Relaxed surfaces of Co4Fe2SiAl (P4/mmm)

Miller indices refer to the conventional cell with roughly a = 4.0 Å, c = 5.6 Å. A slab's termination, or an adsorbate's site, needn't be the most stable one. Unless it was free, the lattice is the bulk crystal's, which may come from another functional.

A (100) slab (3 Al, 12 Co, 6 Fe and 3 Si atoms, net moment 33.6 μB), relaxed in r2SCAN with the first 8 atoms held:
24
Lattice="3.9766 0 0 0 5.6369 0 0 0 24.0814" pbc="T T F"
Si 0 0 11.047
Co 1.988 1.372 11.047
Fe 0 2.818 11.047
Co 1.988 4.265 11.047
Fe 1.988 0 13.035
Co 0 1.372 13.035
Al 1.988 2.818 13.035
Co 0 4.265 13.035
Si 0 0 7.09
Co 1.988 1.355 7.068
Fe 0 2.818 7.106
Co 1.988 4.282 7.068
Fe 1.988 0 9.047
Al 1.988 2.818 9.038
Co 0 1.378 9.069
Co 0 4.259 9.069
Si 0 0 15.011
Co 1.988 1.375 15.027
Fe 0 2.818 15.022
Co 1.988 4.262 15.027
Co 0 1.383 16.915
Co 0 4.254 16.915
Fe 1.988 0 16.997
Al 1.988 2.818 17.102

A (112) slab (6 Al, 24 Co, 12 Fe and 6 Si atoms, net moment 67.1 μB), relaxed in r2SCAN:
48
Lattice="5.6237 0 0 0 7.9625 0 0 0 24.1462" pbc="T T F"
Al 2.812 2.018 7.003
Fe 0 1.986 7.138
Fe 0 5.991 7.112
Si 2.812 5.956 7.134
Co 1.45 7.922 7.112
Co 4.174 7.922 7.112
Co 1.401 4.033 7.172
Co 4.223 4.033 7.172
Al 0 0.01 9.078
Fe 2.812 0.009 9.089
Co 1.414 2.023 9.099
Co 4.21 2.023 9.099
Si 0 3.989 9.081
Fe 2.812 3.991 9.083
Co 1.393 5.956 9.086
Co 4.231 5.956 9.086
Co 1.404 3.966 11.048
Co 4.22 3.966 11.048
Co 1.403 0.041 11.111
Co 4.221 0.041 11.111
Fe 0 2.003 11.068
Si 2.812 2.002 11.078
Fe 0 5.987 11.089
Al 2.812 5.986 11.087
Co 1.409 1.982 13.036
Co 4.215 1.982 13.036
Si 0 0.021 13.068
Fe 2.812 0.02 13.078
Al 0 3.999 13.059
Fe 2.812 3.998 13.057
Co 1.408 6.019 13.098
Co 4.216 6.019 13.098
Co 1.398 0 15.047
Co 4.226 0 15.047
Fe 0 2.014 15.057
Al 2.812 2.013 15.068
Co 1.419 4.03 15.06
Co 4.205 4.03 15.06
Fe 0 5.995 15.064
Si 2.812 5.997 15.065
Fe 2.812 0.037 17.008
Co 1.362 2.064 17.034
Co 4.261 2.064 17.034
Si 0 4.029 17.012
Fe 2.812 3.994 17.034
Co 1.411 5.953 16.974
Co 4.213 5.953 16.974
Al 0 0.005 17.143

A (113) slab (7 Al, 28 Co, 14 Fe and 7 Si atoms, net moment 78.7 μB), relaxed in r2SCAN with the first 20 atoms held:
56
Lattice="5.6237 0 0 2.8119 10.1456 0 0 0 24.654" pbc="T T F"
Si 2.812 8.602 10.554
Fe 5.624 8.602 10.554
Co 1.406 0.387 10.913
Co 4.218 0.387 10.913
Fe 2.812 2.36 11.335
Al 5.624 2.36 11.335
Co 1.406 4.333 11.757
Co 4.218 4.333 11.757
Fe 2.812 6.264 12.116
Si 5.624 6.264 12.116
Co 4.218 8.195 12.475
Co 7.03 8.195 12.475
Al 2.812 0.022 12.897
Fe 5.624 0.022 12.897
Co 1.406 1.995 13.319
Co 4.218 1.995 13.319
Si 2.812 3.926 13.678
Fe 5.624 3.926 13.678
Co 4.218 5.857 14.038
Co 7.03 5.857 14.038
Co 1.384 1.179 7.174
Co 4.24 1.179 7.174
Fe 2.812 3.09 7.486
Si 5.624 3.076 7.498
Co 4.264 5.024 7.819
Co 6.983 5.024 7.819
Al 5.624 7.07 8.138
Fe 2.812 6.99 8.256
Co 4.197 9.032 8.646
Co 7.051 9.032 8.646
Si 2.812 0.765 8.992
Fe 5.624 0.778 8.995
Co 1.422 2.73 9.393
Co 4.202 2.73 9.393
Al 2.812 4.704 9.765
Fe 5.624 4.696 9.765
Co 4.224 6.669 10.184
Co 7.023 6.669 10.184
Al 2.812 7.824 14.465
Fe 5.624 7.831 14.456
Co 4.203 9.805 14.858
Co 7.044 9.805 14.858
Fe 2.812 1.581 15.222
Si 5.624 1.581 15.213
Co 1.405 3.531 15.612
Co 4.219 3.531 15.612
Fe 2.812 5.53 16.028
Al 5.624 5.495 16.1
Co 4.258 7.506 16.403
Co 6.989 7.506 16.403
Fe 2.812 9.387 16.79
Si 5.624 9.42 16.775
Co 1.405 1.175 17.096
Co 4.218 1.175 17.096
Fe 5.624 3.055 17.481
Al 2.812 3.103 17.55

A (111) slab (10 Al, 40 Co, 20 Fe and 10 Si atoms, net moment 113.4 μB), relaxed in r2SCAN:
80
Lattice="5.6237 0 0 0 12.5986 0 0 0 26.7209" pbc="T T F"
Fe 0 11.338 7.117
Si 2.812 11.246 7.235
Co 1.517 3.33 7.818
Co 4.107 3.33 7.818
Co 1.367 9.528 7.783
Co 4.256 9.528 7.783
Al 0 1.377 8.229
Al 2.812 7.537 8.229
Fe 2.812 1.31 8.358
Fe 0 7.578 8.366
Co 1.404 5.605 8.942
Co 4.22 5.605 8.942
Co 1.377 11.999 8.938
Co 4.247 11.999 8.938
Fe 0 3.795 9.578
Si 0 10.107 9.621
Fe 2.812 10.098 9.596
Si 2.812 3.805 9.669
Co 1.401 1.916 10.24
Co 4.223 1.916 10.24
Co 1.415 8.226 10.212
Co 4.209 8.226 10.212
Al 0 6.293 10.817
Fe 2.812 6.302 10.796
Fe 0 0.027 10.857
Al 2.812 0.004 10.858
Co 1.4 4.387 11.481
Co 4.224 4.387 11.481
Co 1.404 10.688 11.465
Co 4.22 10.688 11.465
Si 0 2.539 12.123
Fe 2.812 2.533 12.117
Fe 0 8.822 12.085
Si 2.812 8.829 12.092
Co 1.405 6.973 12.732
Co 4.219 6.973 12.732
Co 1.407 0.681 12.761
Co 4.217 0.681 12.761
Fe 0 5.056 13.36
Al 2.812 5.056 13.36
Al 0 11.355 13.36
Fe 2.812 11.355 13.36
Co 1.405 3.139 13.989
Co 4.219 3.139 13.989
Co 1.407 9.431 13.96
Co 4.217 9.431 13.96
Fe 0 1.29 14.636
Si 2.812 1.283 14.629
Si 0 7.573 14.598
Fe 2.812 7.579 14.604
Co 1.4 5.725 15.24
Co 4.224 5.725 15.24
Co 1.404 12.022 15.256
Co 4.22 12.022 15.256
Al 0 3.818 15.904
Fe 2.812 3.81 15.925
Fe 0 10.084 15.864
Al 2.812 10.108 15.863
Co 1.415 1.886 16.509
Co 4.209 1.886 16.509
Co 1.401 8.195 16.481
Co 4.223 8.195 16.481
Si 0 0.005 17.1
Fe 2.812 0.013 17.125
Fe 0 6.317 17.143
Si 2.812 6.307 17.052
Co 1.404 4.506 17.779
Co 4.22 4.506 17.779
Co 1.377 10.712 17.783
Co 4.247 10.712 17.783
Fe 0 2.534 18.355
Fe 2.812 8.802 18.362
Al 2.812 2.575 18.492
Al 0 8.735 18.491
Co 1.367 0.584 18.938
Co 4.256 0.584 18.938
Co 1.517 6.782 18.903
Co 4.107 6.782 18.903
Si 2.812 11.464 19.486
Fe 0 11.373 19.604
